Relaxed structures: Fm-3m Ag(111) on P42/mnm TaO2(101)

4 cells of Ag(111) on 1 of TaO2(101), with [1-21] along [010]; the film is strained by −1.0% and −1.1% in the plane and +0.9% along its normal. The learned potential PET-MAD placed the film on the substrate, for up to three pairs of terminations. DFT then relaxed up to 6 Å on each side of the interface, with the rest of the substrate held and the rest of the film rigid, and the same atoms of each slab alone.

The interface (Ag20O20Ta10), relaxed in r2SCAN+rVV10:
50
Lattice="4.948 0 0 0 5.7118 0 0 0 35.84" pbc="T T F"
O 1.124 1.908 6.531
O 1.358 4.767 6.525
Ta 0.173 0.265 7.296
Ta 2.302 3.123 7.301
O 3.563 1.541 7.73
O 3.863 4.396 7.718
O 1.098 0.512 9.057
O 1.374 3.368 9.063
Ta 2.567 1.776 9.558
Ta 4.853 4.629 9.554
O 3.448 0.023 10.396
O 3.973 2.878 10.397
O 1.528 1.676 11.42
O 0.947 4.53 11.418
Ta 0 2.851 12.174
Ta 2.474 5.707 12.174
O 3.916 1.199 12.73
O 3.507 4.057 12.729
O 1.393 0.255 13.936
O 1.086 3.112 13.934
Ta 4.883 1.538 14.541
Ta 2.543 4.393 14.543
O 3.417 2.609 15.319
O 4.012 5.466 15.318
O 1.011 1.499 16.335
O 1.468 4.354 16.336
Ta 2.443 2.493 17.196
Ta 0.035 5.35 17.196
O 3.598 1.075 17.54
O 3.831 3.931 17.539
Ag 1.213 0.225 19.716
Ag 1.262 3.082 19.717
Ag 3.705 1.593 19.948
Ag 3.715 4.444 19.947
Ag 2.908 0.174 22.243
Ag 0.457 1.626 22.204
Ag 2.914 3.031 22.243
Ag 0.461 4.478 22.201
Ag 4.572 0.183 24.599
Ag 2.098 1.611 24.599
Ag 4.572 3.039 24.599
Ag 2.098 4.467 24.599
Ag 1.274 0.179 26.97
Ag 3.748 1.607 26.97
Ag 1.274 3.035 26.97
Ag 3.748 4.463 26.97
Ag 2.923 0.182 29.352
Ag 0.449 1.61 29.352
Ag 2.923 3.038 29.352
Ag 0.449 4.466 29.352

The strained slab of Fm-3m Ag(111) alone (Ag20), relaxed in r2SCAN+rVV10:
20
Lattice="4.948 0 0 0 5.7118 0 0 0 23.04" pbc="T T F"
Ag 1.262 0.197 6.767
Ag 3.735 1.625 6.767
Ag 1.263 3.052 6.764
Ag 3.737 4.481 6.765
Ag 2.914 0.195 9.155
Ag 0.438 1.623 9.155
Ag 2.912 3.052 9.154
Ag 0.439 4.479 9.154
Ag 4.569 0.197 11.522
Ag 2.095 1.625 11.522
Ag 4.569 3.053 11.522
Ag 2.095 4.481 11.522
Ag 1.272 0.193 13.893
Ag 3.746 1.621 13.893
Ag 1.272 3.049 13.893
Ag 3.746 4.477 13.893
Ag 2.921 0.196 16.276
Ag 0.447 1.624 16.276
Ag 2.921 3.052 16.276
Ag 0.447 4.48 16.276
